Relaxed point defects in Ag2Te4O11 (P-1)

Each is one defect in a periodic cell, named by the atoms that it adds and removes. Nearby atoms may have rearranged, and its site needn't be the most stable one. Unless it was free, the lattice is the bulk crystal's, which may come from another functional.

N in place of one O atom (Ag12NO65Te24, charge -1), loosely relaxed in r2SCAN:
102
Lattice="-4.2387 5.0552 9.5624 6.7082 -1.392 9.5842 10.9636 6.4307 0.0701" pbc="T T T"
O 6.228 4.534 1.217
O 3.824 2.987 1.365
Te 7.975 4.913 1.835
Te 2.472 1.72 1.852
N 0.935 0.581 2.321
O 9.691 5.341 2.546
O 4.591 4.65 3.505
O 2.78 2.119 3.72
O 7.509 4.684 3.695
O 6.034 2.281 3.849
Ag 11.528 7.152 4.68
Te 4.319 1.153 4.796
Te 6.042 3.902 4.816
Ag 2.484 4.312 4.915
Ag 9.784 4.302 4.927
Te 7.983 7.599 4.859
O 4.348 2.762 5.79
O 7.961 9.213 5.841
O 2.855 0.351 5.922
O 0.327 2.957 5.893
O 7.64 2.959 5.922
O 6.513 6.784 5.969
O 5.776 0.387 6.119
O 9.44 6.852 6.163
O 4.323 6.096 7.103
O 11.632 6.091 7.156
O 1.986 4.517 7.308
O 9.286 4.52 7.344
O -0.892 4.629 7.655
O 6.399 4.616 7.673
O 13.711 4.616 7.719
Te 0.562 3.306 7.755
Te 7.866 3.302 7.791
Te 6.042 6.538 7.821
Te 13.359 6.54 7.844
Te 6.124 0.01 7.938
O 2.019 2.018 7.939
Te 2.477 6.455 7.936
O 9.326 2.022 7.974
Te 9.781 6.45 7.98
O 5.667 8.44 8
Ag 4.259 3.157 8.183
Ag 11.564 3.165 8.19
O 6.535 2.041 8.275
O 10.198 8.472 8.322
Ag 7.908 9.587 8.269
O 4.133 0.508 8.394
O 7.787 6.925 8.438
O -2.024 6.241 9.528
O 0.886 3.87 9.593
O 8.157 3.885 9.628
O 5.248 6.2 9.554
O 12.584 6.234 9.598
O 15.459 3.844 9.667
O 5.649 3.158 10.779
O 9.33 9.615 10.792
O 3.274 1.597 10.918
O 6.87 8.019 10.921
Ag 1.846 6.916 11.004
Ag 9.13 6.993 11.035
Ag 5.628 0.338 11.086
O 7.806 1.707 11.226
Te 3.682 3.623 11.218
O 4.074 8.059 11.226
O 11.437 8.078 11.248
Te 10.946 3.623 11.264
Te 7.34 10.212 11.286
Te 0.1 3.56 11.351
Te 7.392 3.563 11.397
Te 5.56 6.793 11.406
Te 12.883 6.781 11.448
O -0.245 5.477 11.497
O 7.016 5.457 11.53
O 14.329 5.446 11.557
O 4.135 5.57 11.817
O 11.456 5.571 11.865
O 1.819 3.993 12.048
O 9.113 4.04 12.087
O 4.009 3.282 13.058
O 7.665 9.614 13.085
O 6.919 3.31 13.261
O 5.753 7.096 13.295
O 13.09 7.126 13.318
O 10.585 9.73 13.276
O 5.395 0.923 13.423
O 9.122 7.309 13.446
Ag 3.643 5.79 14.246
Ag 10.957 5.793 14.281
Te 5.437 2.544 14.379
Te 7.375 6.194 14.388
Te 9.094 8.953 14.374
Ag 1.868 2.922 14.473
O 7.38 7.816 15.35
O 5.92 5.4 15.517
O 10.726 8.006 15.523
O 8.83 5.451 15.704
O 3.739 4.712 16.666
O 12.361 9.554 16.971
Te 5.455 5.161 17.375
Te 10.932 8.342 17.382
O 9.587 7.086 17.858
O 7.2 5.564 17.985

N in place of one O atom (Ag12NO65Te24, charge +1, atomic moments summing to 1.7 μB), loosely relaxed in r2SCAN:
102
Lattice="-4.2387 5.0552 9.5624 6.7082 -1.392 9.5842 10.9636 6.4307 0.0701" pbc="T T T"
O 6.249 4.538 1.223
O 3.833 3.021 1.311
Te 2.52 1.753 1.811
Te 7.992 4.923 1.838
O 1.12 0.535 2.316
O 9.711 5.37 2.53
O 4.603 4.659 3.49
O 2.76 2.143 3.673
O 7.517 4.695 3.699
N -1.113 2.139 3.826
O 6.01 2.276 3.842
Ag 0.647 1.105 4.643
Te 4.311 1.16 4.794
Te 6.033 3.904 4.807
Ag 2.526 4.391 4.946
Te 7.946 7.534 4.88
Ag 9.78 4.263 4.951
O 4.326 2.772 5.775
O 2.72 0.427 5.87
O 0.352 3.02 5.9
O 7.625 2.957 5.915
O 6.482 6.795 5.965
O 5.751 0.37 6.097
O 9.396 6.851 6.162
O 4.312 6.086 7.144
O 11.588 6.057 7.169
O 9.256 4.526 7.342
O 1.984 4.51 7.373
O -0.913 4.632 7.659
O 6.384 4.615 7.694
O 13.724 4.631 7.665
Te 0.544 3.31 7.794
Te 7.847 3.291 7.782
Te 6.021 6.528 7.85
Te 13.319 6.537 7.821
Te 6.094 0.009 7.92
O 1.964 2.002 7.978
O 9.314 2.018 7.961
Te 9.751 6.436 7.989
Te 2.455 6.457 7.968
O 5.663 8.433 7.999
Ag 4.228 3.157 8.163
Ag 11.553 3.169 8.199
Ag 7.888 9.608 8.18
O 4.102 0.528 8.317
O 6.52 2.03 8.264
O 10.153 8.485 8.29
O 7.767 6.925 8.436
O -2.053 6.243 9.543
O 8.178 3.849 9.624
O 0.851 3.879 9.624
O 5.25 6.219 9.604
O 12.593 6.195 9.595
O 15.461 3.846 9.662
O 5.657 3.162 10.762
O 9.325 9.576 10.845
O 3.285 1.595 10.871
O 6.901 8.068 10.929
Ag 1.866 6.946 10.999
Ag 9.212 6.931 11.052
Ag 5.492 0.61 11.224
O 7.743 1.638 11.234
Te 10.974 3.647 11.249
Te 3.672 3.659 11.219
O 4.109 8.058 11.252
O 11.468 8.087 11.258
Te 7.333 10.066 11.292
Te 0.099 3.558 11.383
Te 7.4 3.563 11.375
Te 5.585 6.793 11.436
Te 12.897 6.778 11.427
O -0.258 5.488 11.5
O 7.063 5.485 11.506
O 14.36 5.46 11.563
O 4.203 5.531 11.92
O 11.458 5.584 11.868
O 1.834 4.018 12.059
O 9.117 3.989 12.08
O 4.017 3.133 13.016
O 7.66 9.682 13.112
O 6.92 3.324 13.236
O 5.818 7.144 13.294
O 13.128 7.104 13.309
O 10.616 9.734 13.304
O 9.112 7.319 13.44
Ag 3.639 5.809 14.282
Ag 10.941 5.779 14.281
Te 5.451 2.575 14.36
Te 7.404 6.186 14.404
Te 9.108 8.942 14.407
Ag 1.856 2.819 14.463
O 14.723 7.819 15.339
O 7.42 7.811 15.37
O 5.918 5.4 15.514
O 10.71 7.983 15.519
O 8.826 5.417 15.72
O 3.719 4.716 16.673
O 12.369 9.536 16.957
Te 5.438 5.166 17.369
Te 10.924 8.34 17.381
O 9.574 7.096 17.862
O 7.18 5.55 17.993

N in place of one O atom (Ag12NO65Te24, charge +3), loosely relaxed in r2SCAN:
102
Lattice="-4.2387 5.0552 9.5624 6.7082 -1.392 9.5842 10.9636 6.4307 0.0701" pbc="T T T"
O 6.22 4.544 1.241
O 3.785 3.031 1.349
Te 2.483 1.757 1.861
Te 7.968 4.933 1.85
O 1.099 0.502 2.289
O 9.713 5.41 2.486
O 4.591 4.678 3.521
O 2.737 2.116 3.718
O 7.52 4.774 3.722
O 6.05 2.313 3.851
N -0.451 2.846 4.657
Te 4.281 1.162 4.811
Te 6.041 3.926 4.82
Ag 11.401 6.492 4.776
Ag 9.71 4.126 4.918
Ag 2.535 4.341 4.886
Te 7.87 7.696 4.851
O 0.395 2.606 5.487
O 4.325 2.781 5.785
O 2.817 0.346 5.91
O 7.656 2.975 5.928
O 6.508 6.882 5.919
O 5.786 0.38 6.108
O 9.375 6.891 6.129
O 1.838 4.496 7.127
O 4.361 6.108 7.089
O 11.605 6.064 7.137
O 9.284 4.544 7.342
O -0.886 4.627 7.567
O 6.428 4.646 7.687
O 13.688 4.592 7.724
Te 7.869 3.3 7.799
Te 6.036 6.548 7.849
Te 13.343 6.525 7.838
Te 6.104 0.029 7.94
O 1.986 2.021 7.91
O 9.366 2.054 7.95
Te 0.576 3.352 7.912
Te 9.743 6.414 7.932
Te 2.497 6.502 7.916
O 5.673 8.45 7.972
Ag 4.28 3.119 8.145
O 10.177 8.529 8.148
Ag 11.568 3.182 8.214
Ag 7.881 9.647 8.173
O 4.12 0.51 8.349
O 6.543 2.036 8.258
O 0.519 6.941 8.444
O 7.777 6.956 8.421
O 8.21 3.807 9.643
O 5.194 6.243 9.581
O 12.527 6.215 9.569
O -2.029 6.265 9.56
O 15.459 3.801 9.676
O 0.927 3.935 9.666
O 5.642 3.219 10.623
O 3.17 1.619 10.727
O 9.361 9.624 10.792
O 6.853 8.061 10.909
Ag 9.188 6.935 11.029
Ag 1.829 6.974 11.021
Te 3.672 3.559 11.066
O 11.413 8.095 11.238
Te 7.341 10.021 11.217
Te 10.932 3.637 11.28
O 4.069 8.031 11.323
O 7.661 1.639 11.371
Te 0.11 3.57 11.436
Te 7.342 3.571 11.368
O 7.085 5.512 11.415
Te 5.557 6.761 11.426
Te 12.853 6.787 11.401
O -0.243 5.495 11.534
O 14.329 5.492 11.552
O 11.425 5.594 11.859
Ag 5.623 0.276 12.048
O 4.267 5.386 11.964
O 1.891 3.921 12.089
O 9.045 3.926 12.154
O 4.139 2.646 12.745
O 7.678 9.635 13.037
O 6.686 3.542 13.244
O 5.813 7.098 13.287
O 13.056 7.13 13.302
O 10.609 9.741 13.334
O 9.127 7.314 13.444
Ag 3.594 5.86 14.244
Te 5.007 3.245 14.337
Ag 10.946 5.757 14.252
Te 7.461 6.181 14.363
Te 9.111 8.919 14.45
Ag 1.767 2.977 14.495
O 7.437 7.806 15.344
O 14.718 8.016 15.273
O 6.009 5.401 15.547
O 10.67 7.982 15.539
O 8.889 5.475 15.68
O 3.774 4.759 16.672
O 12.344 9.544 16.951
Te 5.478 5.208 17.401
Te 10.923 8.344 17.4
O 9.592 7.047 17.89

N in place of one O atom (Ag12NO65Te24, atomic moments summing to 0.8 μB), loosely relaxed in r2SCAN:
102
Lattice="-4.2387 5.0552 9.5624 6.7082 -1.392 9.5842 10.9636 6.4307 0.0701" pbc="T T T"
O 6.226 4.533 1.212
O 3.862 2.974 1.38
Te 2.496 1.742 1.816
Te 7.967 4.908 1.838
N 0.865 0.613 2.284
O 9.693 5.304 2.556
O 4.578 4.633 3.504
O 2.684 2.055 3.705
O 7.487 4.689 3.693
O 6.037 2.267 3.863
Ag 0.666 0.976 4.476
Te 4.347 1.124 4.828
Te 6.033 3.898 4.818
Ag 2.497 4.345 4.92
Ag 9.771 4.286 4.948
Te 7.989 7.573 4.866
O 4.321 2.754 5.776
O 7.991 9.209 5.814
O 2.853 0.34 5.921
O 0.339 2.942 5.892
O 7.632 2.961 5.927
O 6.517 6.788 5.967
O 5.768 0.391 6.115
O 9.444 6.836 6.15
O 4.323 6.109 7.121
O 11.631 6.079 7.157
O 1.984 4.511 7.326
O 9.284 4.512 7.347
O -0.902 4.627 7.641
O 6.391 4.623 7.677
O 13.714 4.613 7.725
Te 0.556 3.299 7.756
Te 7.856 3.304 7.794
Te 6.046 6.544 7.826
Te 13.349 6.534 7.848
Te 6.112 0.015 7.947
Te 2.47 6.457 7.948
O 2.01 2.009 7.951
O 9.304 2.01 7.995
Te 9.784 6.444 7.972
O 5.677 8.451 7.992
Ag 4.246 3.169 8.169
Ag 11.554 3.163 8.195
Ag 7.916 9.585 8.24
O 6.518 2.042 8.269
O 10.187 8.47 8.312
O 4.129 0.505 8.388
O 7.788 6.934 8.437
O -2.039 6.224 9.537
O 0.852 3.868 9.597
O 8.151 3.904 9.625
O 5.26 6.229 9.572
O 12.587 6.222 9.608
O 15.471 3.832 9.678
O 5.652 3.164 10.777
O 9.306 9.579 10.815
O 3.299 1.584 10.919
O 6.889 8.049 10.946
Ag 5.613 0.355 11.033
Ag 1.856 6.896 11.024
Ag 9.163 6.958 11.026
O 7.823 1.715 11.187
Te 3.68 3.623 11.217
O 4.078 8.052 11.237
O 11.446 8.071 11.247
Te 10.957 3.646 11.266
Te 7.313 10.122 11.293
Te 0.087 3.546 11.356
Te 7.393 3.576 11.39
Te 5.562 6.793 11.42
O -0.286 5.458 11.509
O 7.03 5.483 11.527
Te 12.897 6.779 11.451
O 14.35 5.443 11.551
O 4.158 5.555 11.847
O 11.472 5.561 11.883
O 1.811 4.002 12.036
O 9.113 4.047 12.083
O 4.004 3.252 13.054
O 7.687 9.706 13.114
O 6.925 3.31 13.247
O 5.774 7.124 13.294
O 13.1 7.117 13.318
O 10.598 9.716 13.288
O 5.45 0.91 13.407
O 9.101 7.322 13.438
Ag 3.657 5.809 14.254
Ag 10.953 5.802 14.289
Te 5.43 2.542 14.358
Te 7.383 6.199 14.395
Te 9.111 8.948 14.397
Ag 1.871 2.89 14.471
O 7.39 7.819 15.362
O 5.906 5.41 15.514
O 10.721 8.006 15.525
O 8.828 5.444 15.711
O 3.72 4.708 16.676
O 12.355 9.565 16.971
Te 5.446 5.156 17.367
Te 10.931 8.343 17.39
O 9.591 7.084 17.864
O 7.183 5.557 17.991

N in place of one O atom (Ag12NO65Te24, charge +2, atomic moments summing to 0.8 μB), loosely relaxed in r2SCAN:
102
Lattice="-4.2387 5.0552 9.5624 6.7082 -1.392 9.5842 10.9636 6.4307 0.0701" pbc="T T T"
O 6.219 4.537 1.238
O 3.786 3.027 1.339
Te 2.494 1.745 1.847
Te 7.966 4.923 1.852
O 1.099 0.507 2.281
O 9.707 5.386 2.5
O 4.59 4.665 3.511
O 2.758 2.095 3.705
O 7.509 4.766 3.719
O 6.047 2.308 3.845
Ag 11.416 6.63 4.747
Te 4.291 1.15 4.795
Te 6.034 3.922 4.816
N -0.508 2.758 4.851
Ag 9.732 4.194 4.926
Ag 2.504 4.34 4.876
Te 7.87 7.732 4.888
O 0.475 2.682 5.711
O 4.33 2.766 5.773
O 2.819 0.344 5.897
O 7.659 2.982 5.927
O 6.501 6.872 5.921
O 5.782 0.368 6.107
O 9.347 6.877 6.15
O 4.353 6.095 7.094
O 11.596 6.071 7.13
O 1.91 4.497 7.188
O 9.286 4.536 7.363
O -0.878 4.633 7.48
O 6.423 4.644 7.694
O 13.691 4.595 7.704
Te 0.555 3.316 7.799
Te 7.868 3.3 7.797
Te 6.03 6.548 7.847
Te 13.335 6.524 7.824
Te 6.096 0.026 7.942
O 1.982 2.004 7.923
Te 2.485 6.471 7.927
O 9.355 2.043 7.963
Te 9.742 6.439 7.953
O 5.668 8.447 7.97
Ag 4.254 3.134 8.133
O 6.537 2.039 8.248
Ag 11.561 3.185 8.196
O 10.139 8.52 8.211
Ag 7.881 9.651 8.188
O 4.114 0.504 8.334
O 0.505 6.925 8.437
O 7.765 6.953 8.436
O -2.034 6.252 9.546
O 8.212 3.796 9.647
O 0.866 3.905 9.597
O 12.545 6.191 9.566
O 5.186 6.251 9.581
O 15.449 3.795 9.677
O 5.667 3.2 10.635
O 3.179 1.599 10.731
O 9.336 9.608 10.793
O 6.839 8.067 10.91
Ag 9.184 6.938 11.027
Ag 1.833 6.955 11.018
Te 3.693 3.533 11.065
O 11.416 8.076 11.214
Te 7.328 10.021 11.224
Te 10.938 3.641 11.271
O 4.061 8.018 11.325
O 7.685 1.648 11.397
Te 0.111 3.555 11.374
Te 7.355 3.586 11.378
O 7.093 5.527 11.383
Te 5.554 6.754 11.43
Te 12.858 6.771 11.398
O -0.234 5.484 11.5
O 14.333 5.476 11.558
O 11.43 5.578 11.853
O 1.898 3.909 12.042
O 4.273 5.372 11.967
Ag 5.66 0.338 12.103
O 9.062 3.951 12.148
O 4.178 2.606 12.75
O 7.672 9.651 13.048
O 6.694 3.624 13.228
O 5.808 7.115 13.283
O 13.042 7.123 13.291
O 10.623 9.742 13.286
O 9.142 7.328 13.429
Te 5.095 3.169 14.34
Ag 10.939 5.753 14.253
Ag 3.615 5.861 14.274
Te 7.456 6.205 14.368
Te 9.135 8.937 14.419
Ag 1.769 3.024 14.472
O 7.452 7.838 15.335
O 14.625 8.05 15.302
O 5.99 5.457 15.536
O 10.681 7.987 15.528
O 8.871 5.47 15.693
O 3.764 4.754 16.665
O 12.339 9.545 16.968
Te 5.469 5.201 17.382
Te 10.917 8.338 17.392
O 9.588 7.05 17.876
